Relaxed structures from a DFT study of interstitial N at the extrinsic stacking fault on (111) in Cu (Fm-3m)

They can include metastable forms and reference structures, such as a clean host or a free molecule. Learned potentials proposed many of the starting structures, and made any amorphous part.

A guest at one site (Cu156N), relaxed in r2SCAN:
157
Lattice="7.5852 -4.3793 0 0 8.7586 0 0 0 26.8477" pbc="T T T"
Cu 5.057 -2.918 2.053
Cu 1.264 -0.729 2.053
Cu 3.794 -0.73 2.052
Cu 6.32 -0.73 2.053
Cu 0 1.46 2.053
Cu 2.528 1.46 2.053
Cu 5.057 1.461 2.053
Cu 3.793 3.65 2.053
Cu 6.32 3.649 2.052
Cu 1.264 3.651 2.052
Cu 0.001 5.84 2.053
Cu 2.528 5.84 2.053
Cu 6.321 -3.649 4.109
Cu 2.528 -1.459 4.109
Cu 5.057 -1.459 4.114
Cu 1.264 0.731 4.111
Cu 3.792 0.73 4.109
Cu 6.321 0.731 4.109
Cu 0 2.92 4.109
Cu 2.528 2.92 4.109
Cu 5.057 2.92 4.114
Cu 1.264 5.11 4.114
Cu 3.793 5.11 4.109
Cu 0 7.3 4.109
Cu 6.321 -2.189 6.168
Cu 0 0.001 6.169
Cu 2.528 0.001 6.169
Cu 5.056 0.003 6.168
Cu 7.584 -0.001 6.168
Cu 1.264 2.19 6.169
Cu 3.792 2.19 6.168
Cu 6.324 2.19 6.168
Cu 2.53 4.378 6.168
Cu 5.058 4.382 6.168
Cu 1.264 6.57 6.168
Cu 3.79 6.569 6.168
Cu 5.053 -2.915 8.224
Cu 7.582 -2.917 8.226
Cu 3.793 -0.729 8.227
Cu 6.316 -0.727 8.224
Cu 2.532 1.462 8.226
Cu 5.061 1.464 8.224
Cu 6.32 3.65 8.227
Cu 1.264 3.651 8.227
Cu 3.798 3.652 8.224
Cu 0.001 5.834 8.224
Cu 2.527 5.834 8.224
Cu 1.264 8.025 8.226
Cu 5.059 -1.46 10.299
Cu 7.582 -1.446 10.285
Cu 1.264 0.731 10.26
Cu 3.806 0.727 10.285
Cu 6.321 0.731 10.292
Cu 2.531 2.934 10.285
Cu 5.055 2.919 10.299
Cu 7.575 2.911 10.285
Cu 1.264 5.112 10.299
Cu 3.793 5.11 10.292
Cu 6.308 5.106 10.285
Cu 2.538 7.29 10.285
Cu 7.511 -2.876 12.31
Cu 2.602 1.503 12.31
Cu 1.264 7.944 12.31
Cu 3.817 -0.743 12.372
Cu 6.315 -0.717 12.372
Cu 7.578 1.449 12.372
Cu 5.07 1.46 12.372
Cu 6.297 3.636 12.372
Cu 1.264 3.678 12.372
Cu 3.799 3.662 12.372
Cu 2.536 5.828 12.372
Cu 5.043 5.839 12.372
N 1.264 0.731 13.444
Cu 6.299 -2.176 14.469
Cu 5.077 -0.003 14.463
Cu 7.579 0.02 14.463
Cu 3.815 2.203 14.469
Cu 6.308 2.175 14.463
Cu 2.535 4.399 14.463
Cu 5.037 4.376 14.463
Cu 1.264 6.544 14.469
Cu 3.806 6.554 14.463
Cu 2.615 -0.049 14.551
Cu 1.264 2.291 14.551
Cu 7.498 4.33 14.551
Cu 6.336 -0.732 16.54
Cu 5.047 1.449 16.54
Cu 7.58 1.474 16.54
Cu 3.778 3.647 16.54
Cu 5.066 5.828 16.54
Cu 2.533 5.854 16.54
Cu 7.579 -2.915 16.578
Cu 3.814 -0.742 16.556
Cu 2.534 1.464 16.578
Cu 6.3 3.638 16.556
Cu 1.264 3.675 16.556
Cu 1.264 8.023 16.578
Cu 2.533 -1.458 18.617
Cu 5.064 -1.463 18.604
Cu 1.264 0.731 18.627
Cu 3.794 0.725 18.617
Cu 6.321 0.731 18.595
Cu 0.004 2.924 18.617
Cu 2.524 2.924 18.617
Cu 5.049 2.916 18.604
Cu 7.58 2.922 18.617
Cu 1.264 5.118 18.604
Cu 3.793 5.11 18.595
Cu 6.32 5.105 18.617
Cu 7.584 -4.379 20.677
Cu 3.795 -2.191 20.666
Cu 6.322 -2.19 20.669
Cu 2.529 0 20.677
Cu 5.06 0 20.666
Cu 1.264 2.191 20.677
Cu 3.792 2.19 20.669
Cu 6.319 2.188 20.666
Cu -0.001 4.383 20.666
Cu 2.529 4.383 20.666
Cu 5.054 4.379 20.666
Cu 1.264 6.571 20.669
Cu 5.058 -2.919 22.727
Cu 1.264 -0.73 22.73
Cu 3.795 -0.731 22.726
Cu 6.322 -0.73 22.727
Cu -0.001 1.461 22.73
Cu 2.529 1.461 22.73
Cu 5.056 1.46 22.727
Cu 3.792 3.649 22.727
Cu 6.318 3.649 22.726
Cu 1.264 3.653 22.726
Cu 0 5.841 22.727
Cu 2.528 5.841 22.727
Cu 6.32 -3.649 24.785
Cu 2.529 -1.459 24.785
Cu 5.057 -1.459 24.787
Cu 1.264 0.731 24.785
Cu 3.793 0.73 24.785
Cu 6.321 0.731 24.783
Cu 0 2.921 24.785
Cu 2.528 2.921 24.785
Cu 5.056 2.92 24.787
Cu 7.584 2.92 24.785
Cu 1.264 5.11 24.787
Cu 3.793 5.11 24.783
Cu 3.792 -2.19 26.843
Cu 6.321 -2.189 26.843
Cu 0 0 26.843
Cu 2.529 0 26.843
Cu 5.057 0.001 26.843
Cu 7.584 0.001 26.843
Cu 1.264 2.191 26.843
Cu 3.792 2.19 26.843
Cu 6.321 2.19 26.843
Cu 2.529 4.38 26.843
Cu 5.056 4.381 26.843
Cu 1.264 6.57 26.843

A guest at one site (Cu156N), relaxed in r2SCAN:
157
Lattice="7.5852 -4.3793 0 0 8.7586 0 0 0 26.8477" pbc="T T T"
Cu 5.055 -2.919 2.041
Cu 1.264 -0.73 2.036
Cu 3.792 -0.728 2.041
Cu 6.319 -0.733 2.041
Cu 0 1.458 2.036
Cu 2.53 1.46 2.041
Cu 5.06 1.459 2.041
Cu 1.266 3.646 2.041
Cu 6.322 3.649 2.036
Cu 3.794 3.651 2.041
Cu 0 5.836 2.041
Cu 2.526 5.838 2.041
Cu 6.318 -3.648 4.092
Cu 2.527 -1.459 4.097
Cu 5.051 -1.458 4.102
Cu 1.267 0.731 4.092
Cu 3.798 0.733 4.102
Cu 6.322 0.722 4.102
Cu 0 2.916 4.097
Cu 2.535 2.921 4.102
Cu 5.059 2.92 4.097
Cu 1.263 5.102 4.102
Cu 3.788 5.113 4.102
Cu 0 7.295 4.092
Cu 0 -0.001 6.127
Cu 3.787 -2.187 6.168
Cu 6.31 -2.182 6.152
Cu 2.541 0.005 6.152
Cu 5.057 -0.001 6.163
Cu 1.276 2.197 6.152
Cu 3.799 2.192 6.168
Cu 6.32 2.175 6.152
Cu 0 4.372 6.168
Cu 2.529 4.378 6.163
Cu 5.044 4.384 6.152
Cu 1.266 6.554 6.152
Cu 5.032 -2.906 8.234
Cu 1.339 -0.774 8.173
Cu 3.806 -0.73 8.238
Cu 6.313 -0.72 8.238
Cu 5.051 1.447 8.238
Cu 0 1.545 8.173
Cu 2.554 1.473 8.234
Cu 3.779 3.65 8.238
Cu 6.246 3.605 8.173
Cu 1.272 3.66 8.238
Cu 0 5.809 8.234
Cu 2.534 5.826 8.238
N 0 -0.001 9.309
Cu 2.55 -1.473 10.336
Cu 5.044 -1.446 10.328
Cu 3.812 0.733 10.328
Cu 6.315 0.71 10.328
Cu 0 2.944 10.336
Cu 2.542 2.934 10.328
Cu 5.035 2.906 10.336
Cu 1.271 5.089 10.328
Cu 3.773 5.112 10.328
Cu 6.234 -3.6 10.414
Cu 1.351 0.779 10.414
Cu 0 7.198 10.414
Cu 5.037 -2.909 12.421
Cu 1.271 -0.734 12.439
Cu 3.784 -0.719 12.404
Cu 6.316 -0.744 12.404
Cu 0 1.466 12.439
Cu 2.549 1.471 12.421
Cu 5.071 1.461 12.404
Cu 1.27 3.635 12.404
Cu 6.315 3.645 12.439
Cu 3.802 3.66 12.404
Cu 0 5.815 12.421
Cu 2.514 5.84 12.404
Cu 3.787 -2.187 14.472
Cu 6.317 -2.191 14.484
Cu 0 -0.001 14.491
Cu 2.53 0.003 14.484
Cu 5.057 -0.001 14.464
Cu 1.269 2.188 14.484
Cu 3.798 2.192 14.472
Cu 6.324 2.185 14.484
Cu 0 4.372 14.472
Cu 2.529 4.378 14.464
Cu 5.055 4.383 14.484
Cu 1.262 6.565 14.484
Cu 5.056 -2.92 16.541
Cu 1.266 -0.732 16.544
Cu 3.794 -0.73 16.54
Cu 6.32 -0.73 16.54
Cu 0 1.461 16.544
Cu 2.529 1.459 16.541
Cu 5.057 1.457 16.54
Cu 1.266 3.65 16.54
Cu 3.791 3.649 16.54
Cu 6.32 3.648 16.544
Cu 0 5.837 16.541
Cu 2.529 5.836 16.54
Cu 6.32 -3.65 18.597
Cu 2.529 -1.461 18.598
Cu 5.056 -1.461 18.599
Cu 1.265 0.729 18.597
Cu 3.793 0.73 18.599
Cu 6.322 0.729 18.599
Cu 0 2.919 18.598
Cu 2.529 2.918 18.599
Cu 5.057 2.919 18.598
Cu 1.264 5.108 18.599
Cu 3.793 5.109 18.599
Cu 0 7.297 18.597
Cu 3.792 -2.19 20.659
Cu 6.321 -2.191 20.655
Cu 0 -0.001 20.653
Cu 2.529 0 20.655
Cu 5.057 -0.001 20.656
Cu 1.265 2.189 20.655
Cu 3.794 2.189 20.659
Cu 6.322 2.188 20.655
Cu 0 4.378 20.659
Cu 2.529 4.378 20.656
Cu 5.057 4.379 20.655
Cu 1.264 6.568 20.655
Cu 5.057 -2.92 22.714
Cu 1.265 -0.731 22.712
Cu 3.792 -0.729 22.714
Cu 6.32 -0.732 22.714
Cu 0 1.459 22.712
Cu 2.529 1.459 22.714
Cu 5.059 1.459 22.714
Cu 1.266 3.647 22.714
Cu 6.321 3.648 22.712
Cu 3.793 3.65 22.714
Cu 0 5.838 22.714
Cu 2.527 5.838 22.714
Cu 6.321 -3.65 24.771
Cu 2.529 -1.461 24.772
Cu 5.056 -1.461 24.772
Cu 1.264 0.729 24.771
Cu 3.793 0.73 24.772
Cu 6.322 0.728 24.772
Cu 0 2.919 24.772
Cu 2.53 2.918 24.772
Cu 5.057 2.919 24.772
Cu 1.263 5.107 24.772
Cu 3.792 5.11 24.772
Cu 0 7.298 24.771
Cu 3.792 -2.19 26.833
Cu 6.32 -2.191 26.828
Cu 0 -0.001 26.828
Cu 2.529 0 26.828
Cu 5.057 -0.001 26.828
Cu 1.265 2.189 26.828
Cu 3.794 2.189 26.833
Cu 6.322 2.188 26.828
Cu 0 4.377 26.833
Cu 2.529 4.378 26.828
Cu 5.057 4.379 26.828
Cu 1.264 6.568 26.828

A guest at one site (Cu156N), relaxed in r2SCAN:
157
Lattice="7.5852 -4.3793 0 0 8.7586 0 0 0 26.8477" pbc="T T T"
N 1.264 0.729 1.027
Cu 7.504 -2.873 2.144
Cu 3.817 -0.744 2.077
Cu 6.313 -0.716 2.072
Cu 7.577 1.445 2.072
Cu 2.609 1.506 2.144
Cu 5.073 1.46 2.072
Cu 6.296 3.635 2.077
Cu 1.264 3.677 2.077
Cu 3.801 3.663 2.072
Cu 2.536 5.825 2.072
Cu 5.04 5.839 2.072
Cu 1.264 7.935 2.144
Cu 5.063 -1.464 4.143
Cu 6.321 0.729 4.149
Cu 5.05 2.915 4.143
Cu 1.264 5.116 4.143
Cu 3.792 5.109 4.149
Cu 7.584 -1.445 4.162
Cu 1.264 0.729 4.187
Cu 3.806 0.723 4.162
Cu 2.529 2.934 4.162
Cu 7.572 2.91 4.162
Cu 6.307 5.102 4.162
Cu 2.541 7.29 4.162
Cu 3.8 -2.193 6.211
Cu 6.323 -2.191 6.216
Cu 2.532 -0.002 6.221
Cu 5.062 -0.005 6.211
Cu 1.264 2.193 6.221
Cu 3.79 2.188 6.216
Cu 6.313 2.187 6.211
Cu 0.001 4.386 6.211
Cu 2.527 4.386 6.211
Cu 5.051 4.374 6.211
Cu 7.582 4.377 6.221
Cu 1.264 6.571 6.216
Cu 1.264 -0.729 8.275
Cu 3.794 -0.731 8.27
Cu 6.324 -0.73 8.27
Cu 0.001 1.459 8.275
Cu 2.527 1.459 8.275
Cu 5.055 1.456 8.27
Cu 7.583 1.462 8.27
Cu 3.789 3.649 8.27
Cu 6.319 3.648 8.27
Cu 1.264 3.651 8.27
Cu 2.53 5.841 8.27
Cu 5.058 5.836 8.27
Cu 2.529 -1.46 10.335
Cu 5.057 -1.461 10.33
Cu 1.264 0.729 10.336
Cu 3.793 0.729 10.335
Cu 6.321 0.729 10.334
Cu 0 2.92 10.335
Cu 2.528 2.92 10.335
Cu 5.056 2.919 10.33
Cu 1.264 5.11 10.33
Cu 3.792 5.109 10.334
Cu 6.321 5.108 10.335
Cu -0.001 7.299 10.335
Cu 5.056 -2.919 12.394
Cu 7.584 -2.92 12.395
Cu 3.793 -0.731 12.395
Cu 6.32 -0.73 12.394
Cu 2.529 1.46 12.395
Cu 5.057 1.46 12.394
Cu 3.793 3.649 12.394
Cu 6.32 3.648 12.395
Cu 1.264 3.65 12.395
Cu 0 5.838 12.394
Cu 2.528 5.838 12.394
Cu 1.264 8.028 12.395
Cu 6.321 -2.19 14.455
Cu 2.529 -0.001 14.455
Cu 5.056 0.001 14.455
Cu 7.584 -0.001 14.455
Cu 1.264 2.19 14.455
Cu 3.793 2.189 14.455
Cu 6.322 2.189 14.455
Cu 2.529 4.378 14.455
Cu 5.057 4.38 14.455
Cu 7.584 4.379 14.455
Cu 1.264 6.568 14.455
Cu 3.791 6.568 14.455
Cu 5.056 -2.919 16.517
Cu 1.264 -0.731 16.516
Cu 3.793 -0.731 16.517
Cu 6.319 -0.731 16.517
Cu 0 1.459 16.516
Cu 2.528 1.459 16.516
Cu 5.057 1.461 16.517
Cu 1.264 3.65 16.517
Cu 3.794 3.649 16.517
Cu 6.32 3.649 16.517
Cu 0.001 5.838 16.517
Cu 2.527 5.838 16.517
Cu 6.321 -3.649 18.572
Cu 5.056 -1.46 18.577
Cu 1.264 0.729 18.571
Cu 3.793 0.73 18.572
Cu 6.321 0.729 18.572
Cu -0.001 2.919 18.572
Cu 2.529 2.919 18.572
Cu 5.057 2.92 18.577
Cu 1.264 5.108 18.577
Cu 3.792 5.109 18.572
Cu 0 7.298 18.572
Cu 2.528 7.298 18.572
Cu 6.319 -2.189 20.632
Cu 0 0 20.627
Cu 2.528 0 20.627
Cu 5.055 0.002 20.631
Cu 7.583 -0.003 20.631
Cu 1.264 2.189 20.627
Cu 3.794 2.19 20.632
Cu 6.324 2.189 20.631
Cu 2.53 4.376 20.631
Cu 5.058 4.382 20.631
Cu 1.264 6.567 20.632
Cu 3.789 6.568 20.631
Cu 5.051 -2.915 22.691
Cu 7.582 -2.918 22.681
Cu 3.79 -0.729 22.687
Cu 6.313 -0.728 22.691
Cu 2.532 1.461 22.681
Cu 5.062 1.464 22.691
Cu 1.264 3.646 22.687
Cu 3.8 3.651 22.691
Cu 6.323 3.65 22.687
Cu 0.001 5.831 22.691
Cu 2.527 5.831 22.691
Cu 1.264 8.024 22.681
Cu 7.572 -1.451 24.741
Cu 1.264 0.729 24.715
Cu 3.806 0.736 24.741
Cu 2.541 2.928 24.741
Cu 7.584 2.904 24.741
Cu 6.307 5.115 24.741
Cu 2.53 7.283 24.741
Cu 5.05 -1.456 24.759
Cu 6.321 0.729 24.754
Cu 5.063 2.923 24.759
Cu 1.264 5.101 24.759
Cu 3.792 5.109 24.754
Cu 6.296 -2.176 26.826
Cu 2.609 -0.047 26.758
Cu 5.073 -0.001 26.831
Cu 7.577 0.014 26.831
Cu 3.817 2.203 26.826
Cu 6.312 2.175 26.831
Cu 1.264 2.283 26.758
Cu 7.504 4.332 26.758
Cu 2.536 4.393 26.831
Cu 5.04 4.379 26.831
Cu 1.264 6.54 26.826
Cu 3.801 6.555 26.831
